Relaxed structures from a DFT study of CHC(O)CFO adsorbed on Cu(111)

They can include metastable forms and reference structures, such as a clean host or a free molecule. Learned potentials proposed many of the starting structures, and made any amorphous part.

A slab (C3Cu64FHO2), relaxed in rev-vdW-DF2 with the first 32 atoms held:
71
Lattice="10.2041 0 0 -5.102 8.837 0 0 0 22.5" pbc="T T F"
Cu 1.276 0.736 6
Cu 3.826 0.736 6
Cu 6.378 0.736 6
Cu 8.929 0.736 6
Cu 0 2.946 6
Cu 2.551 2.946 6
Cu 5.102 2.946 6
Cu 7.653 2.946 6
Cu -1.276 5.155 6
Cu 1.275 5.155 6
Cu 3.826 5.155 6
Cu 6.378 5.155 6
Cu -2.551 7.364 6
Cu 0 7.364 6
Cu 2.551 7.364 6
Cu 5.102 7.364 6
Cu 0 0 8.083
Cu 2.551 0 8.083
Cu 5.102 0 8.083
Cu 7.653 0 8.083
Cu -1.276 2.209 8.083
Cu 1.275 2.209 8.083
Cu 3.826 2.209 8.083
Cu 6.378 2.209 8.083
Cu -2.551 4.418 8.083
Cu 0 4.418 8.083
Cu 2.551 4.418 8.083
Cu 5.102 4.418 8.083
Cu -3.827 6.628 8.083
Cu -1.276 6.628 8.083
Cu 1.276 6.628 8.083
Cu 3.826 6.628 8.083
Cu -0.028 1.484 10.14
Cu 2.52 1.489 10.14
Cu -1.299 3.699 10.126
Cu 1.251 3.71 10.13
Cu -0.037 5.906 10.148
Cu 2.523 5.917 10.139
Cu -3.86 8.105 10.147
Cu -1.305 8.107 10.138
Cu 3.796 8.106 10.139
Cu 5.077 1.484 10.166
Cu 7.616 1.502 10.186
Cu 3.812 3.692 10.154
Cu 6.352 3.692 10.173
Cu -2.591 5.895 10.164
Cu 5.1 5.883 10.181
Cu 1.245 8.146 10.18
Cu 1.234 0.741 12.216
Cu 3.734 0.714 12.171
Cu 8.927 0.728 12.184
Cu 0.02 2.953 12.18
Cu 2.484 2.964 12.194
Cu 4.959 2.97 12.204
Cu 7.758 2.992 12.2
Cu -1.28 5.197 12.207
Cu 1.238 5.183 12.201
Cu 3.756 5.189 12.207
Cu -2.601 7.385 12.196
Cu -0.048 7.38 12.202
Cu 2.514 7.389 12.212
Cu 5.064 7.37 12.21
Cu 6.327 0.737 12.301
Cu 6.321 5.166 12.35
O 5.863 2.15 13.806
C 7.164 4.19 13.847
C 6.837 2.913 14.305
H -2.303 4.7 14.481
C 7.614 2.225 15.39
O 7.64 1.055 15.619
F 8.373 3.1 16.122

A slab (C3Cu64FHO2), relaxed in rev-vdW-DF2 with the first 32 atoms held:
71
Lattice="10.2041 0 0 -5.102 8.837 0 0 0 22.5" pbc="T T F"
Cu 1.276 0.736 6
Cu 3.826 0.736 6
Cu 6.378 0.736 6
Cu 8.929 0.736 6
Cu 0 2.946 6
Cu 2.551 2.946 6
Cu 5.102 2.946 6
Cu 7.653 2.946 6
Cu -1.276 5.155 6
Cu 1.275 5.155 6
Cu 3.826 5.155 6
Cu 6.378 5.155 6
Cu -2.551 7.364 6
Cu 0 7.364 6
Cu 2.551 7.364 6
Cu 5.102 7.364 6
Cu 0 0 8.083
Cu 2.551 0 8.083
Cu 5.102 0 8.083
Cu 7.653 0 8.083
Cu -1.276 2.209 8.083
Cu 1.275 2.209 8.083
Cu 3.826 2.209 8.083
Cu 6.378 2.209 8.083
Cu -2.551 4.418 8.083
Cu 0 4.418 8.083
Cu 2.551 4.418 8.083
Cu 5.102 4.418 8.083
Cu -3.827 6.628 8.083
Cu -1.276 6.628 8.083
Cu 1.276 6.628 8.083
Cu 3.826 6.628 8.083
Cu -0.025 1.488 10.142
Cu 2.537 1.482 10.13
Cu 5.085 1.485 10.134
Cu 7.618 1.49 10.139
Cu -1.311 3.693 10.148
Cu 1.252 3.693 10.143
Cu -0.033 5.908 10.137
Cu -3.848 8.119 10.124
Cu -1.304 8.11 10.148
Cu 3.802 3.705 10.159
Cu 6.344 3.726 10.183
Cu -2.595 5.9 10.155
Cu 2.528 5.911 10.164
Cu 5.071 5.911 10.174
Cu 1.275 8.102 10.179
Cu 3.808 8.102 10.184
Cu 3.803 0.749 12.201
Cu 6.345 0.747 12.216
Cu 1.267 0.808 12.181
Cu 8.887 0.798 12.185
Cu 2.502 2.932 12.191
Cu 5.071 2.921 12.204
Cu -0.049 2.964 12.214
Cu 7.608 2.968 12.211
Cu 1.183 5.144 12.169
Cu 3.741 5.068 12.204
Cu -1.313 5.162 12.195
Cu -2.55 7.398 12.204
Cu -0.039 7.373 12.206
Cu 5.164 7.505 12.199
Cu 6.325 5.155 12.336
Cu 2.508 7.385 12.303
O 3.514 6.241 13.812
C 5.934 6.391 13.825
C 4.658 6.734 14.287
H -3.465 6.781 14.46
C 4.445 7.757 15.367
O 3.434 8.342 15.608
F -4.615 8.011 16.076

A slab (C3Cu64FHO2), relaxed in rev-vdW-DF2 with the first 32 atoms held:
71
Lattice="10.2041 0 0 -5.102 8.837 0 0 0 22.5" pbc="T T F"
Cu 1.276 0.736 6
Cu 3.826 0.736 6
Cu 6.378 0.736 6
Cu 8.929 0.736 6
Cu 0 2.946 6
Cu 2.551 2.946 6
Cu 5.102 2.946 6
Cu 7.653 2.946 6
Cu -1.276 5.155 6
Cu 1.275 5.155 6
Cu 3.826 5.155 6
Cu 6.378 5.155 6
Cu -2.551 7.364 6
Cu 0 7.364 6
Cu 2.551 7.364 6
Cu 5.102 7.364 6
Cu 0 0 8.083
Cu 2.551 0 8.083
Cu 5.102 0 8.083
Cu 7.653 0 8.083
Cu -1.276 2.209 8.083
Cu 1.275 2.209 8.083
Cu 3.826 2.209 8.083
Cu 6.378 2.209 8.083
Cu -2.551 4.418 8.083
Cu 0 4.418 8.083
Cu 2.551 4.418 8.083
Cu 5.102 4.418 8.083
Cu -3.827 6.628 8.083
Cu -1.276 6.628 8.083
Cu 1.276 6.628 8.083
Cu 3.826 6.628 8.083
Cu -0.028 1.488 10.138
Cu 2.52 1.488 10.14
Cu 5.078 1.485 10.146
Cu 7.63 1.485 10.134
Cu 3.799 3.697 10.149
Cu 6.354 3.695 10.145
Cu -2.575 5.908 10.138
Cu 5.072 5.909 10.14
Cu -1.302 8.112 10.139
Cu 3.798 8.116 10.138
Cu -1.307 3.718 10.17
Cu 1.245 3.717 10.173
Cu -0.021 5.903 10.182
Cu 2.504 5.899 10.174
Cu -3.835 8.105 10.168
Cu 1.227 8.108 10.171
Cu 1.242 0.752 12.204
Cu 3.794 0.785 12.185
Cu 6.352 0.768 12.2
Cu 8.896 0.754 12.209
Cu -0.042 2.935 12.186
Cu 2.532 2.942 12.196
Cu 7.612 2.95 12.199
Cu 5.076 2.96 12.213
Cu -1.37 5.158 12.248
Cu 3.819 5.172 12.196
Cu 6.317 5.157 12.185
Cu -2.586 7.383 12.245
Cu 2.538 7.404 12.187
Cu 5.07 7.384 12.204
Cu 1.285 5.149 12.293
Cu -0.05 7.441 12.253
C -1.079 6.515 13.743
O 0.959 5.306 14.229
H -1.88 6.971 14.35
C -0.113 5.917 14.582
C -0.37 6.002 16.08
O -1.306 6.509 16.62
F 0.62 5.411 16.793

A slab (C3Cu64FHO2), relaxed in rev-vdW-DF2 with the first 32 atoms held:
71
Lattice="10.2041 0 0 -5.102 8.837 0 0 0 22.5" pbc="T T F"
Cu 1.276 0.736 6
Cu 3.826 0.736 6
Cu 6.378 0.736 6
Cu 8.929 0.736 6
Cu 0 2.946 6
Cu 2.551 2.946 6
Cu 5.102 2.946 6
Cu 7.653 2.946 6
Cu -1.276 5.155 6
Cu 1.275 5.155 6
Cu 3.826 5.155 6
Cu 6.378 5.155 6
Cu -2.551 7.364 6
Cu 0 7.364 6
Cu 2.551 7.364 6
Cu 5.102 7.364 6
Cu 0 0 8.083
Cu 2.551 0 8.083
Cu 5.102 0 8.083
Cu 7.653 0 8.083
Cu -1.276 2.209 8.083
Cu 1.275 2.209 8.083
Cu 3.826 2.209 8.083
Cu 6.378 2.209 8.083
Cu -2.551 4.418 8.083
Cu 0 4.418 8.083
Cu 2.551 4.418 8.083
Cu 5.102 4.418 8.083
Cu -3.827 6.628 8.083
Cu -1.276 6.628 8.083
Cu 1.276 6.628 8.083
Cu 3.826 6.628 8.083
Cu 5.066 1.486 10.139
Cu -1.306 3.701 10.141
Cu 1.254 3.704 10.139
Cu 6.342 3.69 10.132
Cu -2.575 5.91 10.139
Cu -0.021 5.918 10.147
Cu 5.076 5.903 10.126
Cu -1.296 8.125 10.138
Cu -0.023 1.489 10.166
Cu 2.497 1.478 10.179
Cu 7.637 1.48 10.156
Cu 3.795 3.709 10.151
Cu 2.528 5.923 10.162
Cu -3.87 8.119 10.183
Cu 1.28 8.107 10.179
Cu 3.806 8.118 10.172
Cu 3.784 0.757 12.211
Cu 6.312 0.78 12.206
Cu 8.84 0.846 12.209
Cu -0.027 3.035 12.173
Cu 2.513 2.98 12.203
Cu 5.058 2.966 12.202
Cu 7.604 2.994 12.195
Cu 3.789 5.145 12.215
Cu 6.382 5.135 12.181
Cu -1.3 5.188 12.215
Cu 1.231 5.187 12.194
Cu 5.122 7.256 12.199
Cu -2.545 7.372 12.182
Cu -0.027 7.395 12.208
Cu 1.244 0.779 12.3
Cu 2.509 7.406 12.338
O -0.225 0.47 13.829
C 3.779 7.145 13.825
C 4.698 8.078 14.312
H 3.715 6.256 14.469
C 5.557 7.698 15.488
F -3.662 8.62 15.708
O 5.463 6.726 16.174

A slab (C3Cu64FHO2), relaxed in rev-vdW-DF2 with the first 32 atoms held:
71
Lattice="10.2041 0 0 -5.102 8.837 0 0 0 22.5" pbc="T T F"
Cu 1.276 0.736 6
Cu 3.826 0.736 6
Cu 6.378 0.736 6
Cu 8.929 0.736 6
Cu 0 2.946 6
Cu 2.551 2.946 6
Cu 5.102 2.946 6
Cu 7.653 2.946 6
Cu -1.276 5.155 6
Cu 1.275 5.155 6
Cu 3.826 5.155 6
Cu 6.378 5.155 6
Cu -2.551 7.364 6
Cu 0 7.364 6
Cu 2.551 7.364 6
Cu 5.102 7.364 6
Cu 0 0 8.083
Cu 2.551 0 8.083
Cu 5.102 0 8.083
Cu 7.653 0 8.083
Cu -1.276 2.209 8.083
Cu 1.275 2.209 8.083
Cu 3.826 2.209 8.083
Cu 6.378 2.209 8.083
Cu -2.551 4.418 8.083
Cu 0 4.418 8.083
Cu 2.551 4.418 8.083
Cu 5.102 4.418 8.083
Cu -3.827 6.628 8.083
Cu -1.276 6.628 8.083
Cu 1.276 6.628 8.083
Cu 3.826 6.628 8.083
Cu -0.031 1.479 10.139
Cu 2.517 1.477 10.147
Cu 5.072 1.48 10.138
Cu 1.247 3.693 10.14
Cu 3.795 3.699 10.14
Cu -0.025 5.908 10.127
Cu 2.525 5.919 10.13
Cu 1.238 8.116 10.148
Cu 3.798 8.126 10.139
Cu 7.623 1.518 10.181
Cu -1.314 3.712 10.187
Cu 6.352 3.693 10.165
Cu -2.577 5.901 10.173
Cu 5.086 5.902 10.154
Cu -3.829 8.093 10.181
Cu -1.316 8.104 10.163
Cu 1.237 0.742 12.21
Cu 3.775 0.757 12.196
Cu 6.329 0.752 12.202
Cu 8.89 0.762 12.212
Cu -0.003 2.938 12.184
Cu 5.008 2.923 12.171
Cu 2.509 2.95 12.215
Cu -1.173 5.202 12.204
Cu 1.293 5.162 12.18
Cu 3.758 5.173 12.194
Cu 6.233 5.179 12.202
Cu -0.005 7.407 12.207
Cu 2.512 7.392 12.201
Cu 5.031 7.399 12.207
Cu 7.602 2.947 12.301
Cu -2.608 7.374 12.35
O 7.128 4.359 13.807
C -1.772 6.396 13.85
C -2.107 5.123 14.313
H -1.038 6.908 14.486
C -1.348 4.442 15.415
O -1.341 3.276 15.662
F -0.583 5.318 16.139
